Relaxed point defects in W7Mo (R-3m)

Each is one defect in a periodic cell, named by the atoms that it adds and removes. Nearby atoms may have rearranged, and its site needn't be the most stable one. Unless it was free, the lattice is the bulk crystal's, which may come from another functional.

One interstitial H atom (HMo4W28), relaxed in r2SCAN with the lattice free:
33
Lattice="-4.4881 2.5912 14.6433 4.4894 2.5924 14.6435 -0.0004 0.0003 -21.9652" pbc="T T T"
Mo -0.001 0.003 -15.107
W -0.001 0.007 -12.36
W -4.479 2.593 -5.952
W -0.018 2.641 -5.966
H 0.557 0.962 -5.495
Mo -4.483 2.59 -3.204
W -0.001 2.594 -3.198
W -0.002 2.583 -0.466
W 2.241 1.301 0.449
W -2.244 1.296 0.451
W -2.244 3.884 1.369
W 2.248 3.879 1.368
W 0 2.588 2.285
W -2.241 1.295 3.202
W 2.24 1.295 3.204
W -2.248 3.88 4.119
W 2.245 3.885 4.117
W 0 2.583 5.034
W -2.239 3.886 6.851
W 2.244 3.885 6.858
W 0.004 2.585 7.771
W -2.189 3.895 9.619
W 2.238 3.885 9.608
W 0.009 2.589 10.526
W -2.24 3.886 12.354
W 2.24 3.889 12.355
W 0 2.592 13.265
W 0 5.178 19.666
W -2.249 3.881 20.584
W 2.251 3.883 20.586
Mo -0.016 5.148 22.368
Mo -0.019 5.149 25.216
W 0 5.178 27.918

One interstitial N atom (Mo8NW56), relaxed in r2SCAN with the lattice free:
65
Lattice="8.9486 5.219 -3.6909 8.9486 -5.219 3.6909 0 -10.3875 -3.6195" pbc="T T T"
W 8.924 -5.179 -5.927
N 4.469 -6.47 -4.997
W 6.667 -6.476 -5.014
W 11.168 -6.479 -5.01
W 8.944 -2.572 -5.026
W 8.921 -7.775 -4.091
Mo 13.417 -7.73 -4.128
W 6.708 -3.861 -4.118
W 11.171 -3.891 -4.089
Mo 8.943 0.023 -4.126
Mo 4.469 -8.045 -3.9
W 11.152 -9.048 -3.194
W 15.682 -9.048 -3.194
W 4.469 -5.199 -3.207
Mo 8.928 -5.187 -3.185
W 13.417 -5.182 -3.174
W 6.71 -1.282 -3.201
W 11.176 -1.283 -3.204
W 8.929 2.618 -3.218
W 2.211 -9.125 -3.139
W 6.727 -9.125 -3.139
W 13.417 -10.127 -2.429
W 11.17 -6.472 -2.263
W 15.664 -6.472 -2.263
W 4.469 -2.602 -2.287
W 8.942 -2.591 -2.278
W 13.417 -2.585 -2.257
W 6.705 1.295 -2.284
W 11.173 1.322 -2.313
W 4.469 -10.45 -2.206
W 8.962 -10.398 -2.236
W 2.23 -6.508 -2.247
W 6.707 -6.508 -2.247
W 2.232 -3.902 -1.367
W 6.705 -3.902 -1.367
W 4.469 -0.04 -1.365
W 8.941 0.007 -1.378
W 13.417 0.031 -1.424
W 6.717 -11.698 -1.319
W 11.218 -11.695 -1.323
W 4.469 -7.82 -1.295
W 8.941 -7.791 -1.335
W 13.417 -7.74 -1.343
W 11.179 -3.886 -1.345
W 15.655 -3.886 -1.345
W 4.469 -5.204 -0.452
W 11.18 -1.279 -0.465
W 15.655 -1.279 -0.465
W 8.965 -12.994 -0.4
W 6.715 -9.11 -0.398
W 11.177 -9.08 -0.427
Mo 8.943 -5.196 -0.435
W 13.417 -5.178 -0.419
W 2.224 -1.316 -0.447
W 6.713 -1.316 -0.447
Mo 8.958 -10.406 0.505
W 6.71 -6.502 0.487
W 11.175 -6.501 0.49
Mo 4.469 -2.608 0.465
W 8.957 -2.601 0.473
Mo 13.417 -2.582 0.494
W 8.943 -7.81 1.413
W 6.713 -3.897 1.378
W 11.181 -3.924 1.407
W 8.944 -5.212 2.313

One interstitial B atom (BMo8W56), relaxed in r2SCAN with the lattice free:
65
Lattice="9.0002 5.1487 -3.6913 8.999 -5.1955 3.6219 0.0412 -10.3688 -3.6914" pbc="T T T"
W 9.047 -5.2 -6.018
W 6.848 -6.482 -5.127
W 11.296 -6.496 -5.112
W 8.965 -2.634 -5.063
Mo 4.799 -7.935 -4.4
W 9.06 -7.796 -4.191
Mo 13.537 -7.806 -4.207
W 6.769 -3.918 -4.17
W 11.259 -3.903 -4.177
Mo 8.979 -0.004 -4.14
W 6.845 -9.116 -3.267
W 11.296 -9.099 -3.272
W 15.781 -9.105 -3.307
B 3.428 -7.144 -3.26
Mo 9.03 -5.206 -3.26
W 13.52 -5.212 -3.296
W 6.763 -1.326 -3.251
W 9.016 2.577 -3.251
W 2.295 -9.051 -3.247
W 4.514 -5.209 -3.247
W 11.249 -1.314 -3.202
W 4.554 -10.375 -2.361
W 13.553 -10.407 -2.389
W 6.79 -6.503 -2.361
W 11.276 -6.501 -2.363
W 15.759 -6.512 -2.379
W 13.513 -2.621 -2.371
W 6.799 1.255 -2.361
W 9.046 -10.387 -2.349
W 4.513 -2.612 -2.326
W 9.007 -2.619 -2.328
W 11.258 1.28 -2.328
W 2.019 -6.33 -2.129
W 13.52 -7.814 -1.457
W 15.761 -3.919 -1.469
W 6.782 -11.673 -1.438
W 11.295 -11.686 -1.434
W 4.515 -7.771 -1.434
W 9.028 -7.783 -1.438
W 6.76 -3.913 -1.421
W 11.263 -3.915 -1.436
W 2.25 -3.825 -1.372
W 4.524 -0.067 -1.436
W 9.016 -0.025 -1.411
W 13.509 -0.025 -1.436
W 9.022 -12.957 -0.517
W 6.769 -9.072 -0.526
W 11.26 -9.081 -0.517
W 4.496 -5.177 -0.486
Mo 9.015 -5.198 -0.516
W 13.52 -5.22 -0.55
W 2.264 -1.281 -0.478
W 6.768 -1.326 -0.5
W 11.265 -1.323 -0.499
W 15.767 -1.328 -0.55
Mo 13.525 -2.628 0.326
Mo 8.967 -10.341 0.387
W 6.76 -6.481 0.395
W 11.262 -6.493 0.385
Mo 4.51 -2.595 0.432
W 9.014 -2.611 0.419
W 9.006 -7.769 1.313
W 6.755 -3.893 1.329
W 11.276 -3.911 1.303
W 9.013 -5.179 2.234

One interstitial C atom (CMo8W56), relaxed in r2SCAN with the lattice free:
65
Lattice="8.9566 5.2196 -3.6894 8.9567 -5.2183 3.6914 -0.0012 -10.3885 -3.6206" pbc="T T T"
W 8.965 -5.163 -5.959
W 6.725 -6.507 -5.054
W 11.192 -6.488 -5.024
W 8.97 -2.582 -5.04
Mo 4.488 -7.813 -4.089
W 8.965 -7.811 -4.087
Mo 13.435 -7.772 -4.104
W 6.729 -3.906 -4.129
W 11.204 -3.891 -4.117
Mo 8.965 -0.007 -4.121
W 2.249 -9.093 -3.175
W 11.206 -9.092 -3.175
W 15.682 -9.029 -3.177
W 4.49 -5.205 -3.21
Mo 8.963 -5.203 -3.208
W 13.446 -5.186 -3.183
W 6.727 -1.357 -3.214
W 11.203 -1.294 -3.218
C 6.731 2.608 -3.23
W 8.94 2.611 -3.23
W 6.726 -9.117 -3.117
W 13.445 -10.383 -2.271
W 2.247 -6.498 -2.275
W 6.729 -6.504 -2.292
W 11.203 -6.497 -2.274
W 15.685 -6.482 -2.261
W 4.478 -2.617 -2.287
W 8.975 -2.618 -2.289
W 13.445 -2.576 -2.302
W 11.19 1.31 -2.311
W 4.478 -10.411 -2.239
W 8.975 -10.409 -2.235
W 6.729 1.033 -2.116
W 4.483 -7.804 -1.354
W 13.44 -7.804 -1.352
W 2.232 -3.902 -1.366
W 6.728 -3.913 -1.381
W 11.218 -3.902 -1.366
W 4.45 -0.042 -1.356
W 9.005 -0.043 -1.356
W 13.406 0.044 -1.415
W 6.725 -11.697 -1.319
W 11.221 -11.707 -1.333
W 8.97 -7.801 -1.349
W 15.68 -3.879 -1.338
W 15.686 -1.033 -0.653
W 4.478 -5.197 -0.463
Mo 8.975 -5.197 -0.463
W 2.233 -1.309 -0.46
W 11.224 -1.31 -0.459
W 8.975 -12.989 -0.412
W 6.728 -9.104 -0.409
W 11.204 -9.11 -0.426
W 13.445 -5.225 -0.429
W 6.724 -1.354 -0.428
W 6.727 -6.49 0.415
Mo 8.962 -10.404 0.509
W 11.203 -6.513 0.473
Mo 4.474 -2.61 0.46
W 8.981 -2.611 0.46
Mo 13.473 -2.608 0.458
W 6.724 -3.866 1.348
W 8.964 -7.797 1.387
W 11.225 -3.909 1.379
W 9.005 -5.175 2.273

One interstitial O atom (Mo8OW56), relaxed in r2SCAN with the lattice free:
65
Lattice="8.9627 5.2105 -3.6895 8.9616 -5.213 3.6835 0.0027 -10.3839 -3.6305" pbc="T T T"
W 8.95 -5.186 -5.937
W 6.776 -6.483 -5.03
W 11.197 -6.483 -5.023
W 8.961 -2.582 -5.033
W 8.948 -7.774 -4.107
Mo 13.448 -7.74 -4.143
W 6.727 -3.879 -4.124
W 11.197 -3.894 -4.105
Mo 8.96 0.016 -4.131
Mo 4.513 -8.034 -3.95
W 2.236 -9.107 -3.166
W 6.739 -9.122 -3.159
W 11.195 -9.069 -3.198
W 15.709 -9.053 -3.212
W 4.473 -5.162 -3.16
Mo 8.959 -5.181 -3.185
W 13.442 -5.187 -3.19
W 6.723 -1.288 -3.21
W 11.198 -1.291 -3.207
W 8.96 2.601 -3.234
W 13.479 -10.169 -2.449
W 8.963 -10.386 -2.258
W 6.726 -6.5 -2.27
W 11.197 -6.479 -2.277
W 15.687 -6.479 -2.275
W 4.479 -2.591 -2.288
W 8.958 -2.594 -2.285
W 13.441 -2.593 -2.267
W 6.721 1.304 -2.298
W 11.196 1.314 -2.31
W 4.484 -10.443 -2.227
W 2.218 -6.501 -2.239
W 8.959 -7.787 -1.352
W 13.446 -7.768 -1.36
W 2.235 -3.897 -1.365
W 6.72 -3.9 -1.371
W 11.192 -3.894 -1.363
W 15.694 -3.895 -1.365
W 4.484 -0.036 -1.37
W 8.961 0.004 -1.383
W 13.446 0.024 -1.425
W 6.726 -11.693 -1.335
W 11.148 -11.69 -1.336
W 4.483 -7.81 -1.33
O 13.167 -11.551 -1.138
W 2.234 -1.309 -0.451
W 6.724 -1.313 -0.455
W 11.203 -1.293 -0.469
W 15.683 -1.296 -0.463
W 8.965 -12.996 -0.412
W 6.724 -9.102 -0.417
W 11.179 -9.063 -0.429
W 4.479 -5.202 -0.445
Mo 8.958 -5.194 -0.445
W 13.441 -5.178 -0.436
Mo 13.448 -2.625 0.427
Mo 8.963 -10.397 0.496
W 6.723 -6.501 0.476
W 11.197 -6.495 0.476
Mo 4.478 -2.604 0.462
W 8.964 -2.604 0.461
W 8.959 -7.805 1.4
W 6.725 -3.899 1.372
W 11.202 -3.916 1.387
W 8.962 -5.209 2.305
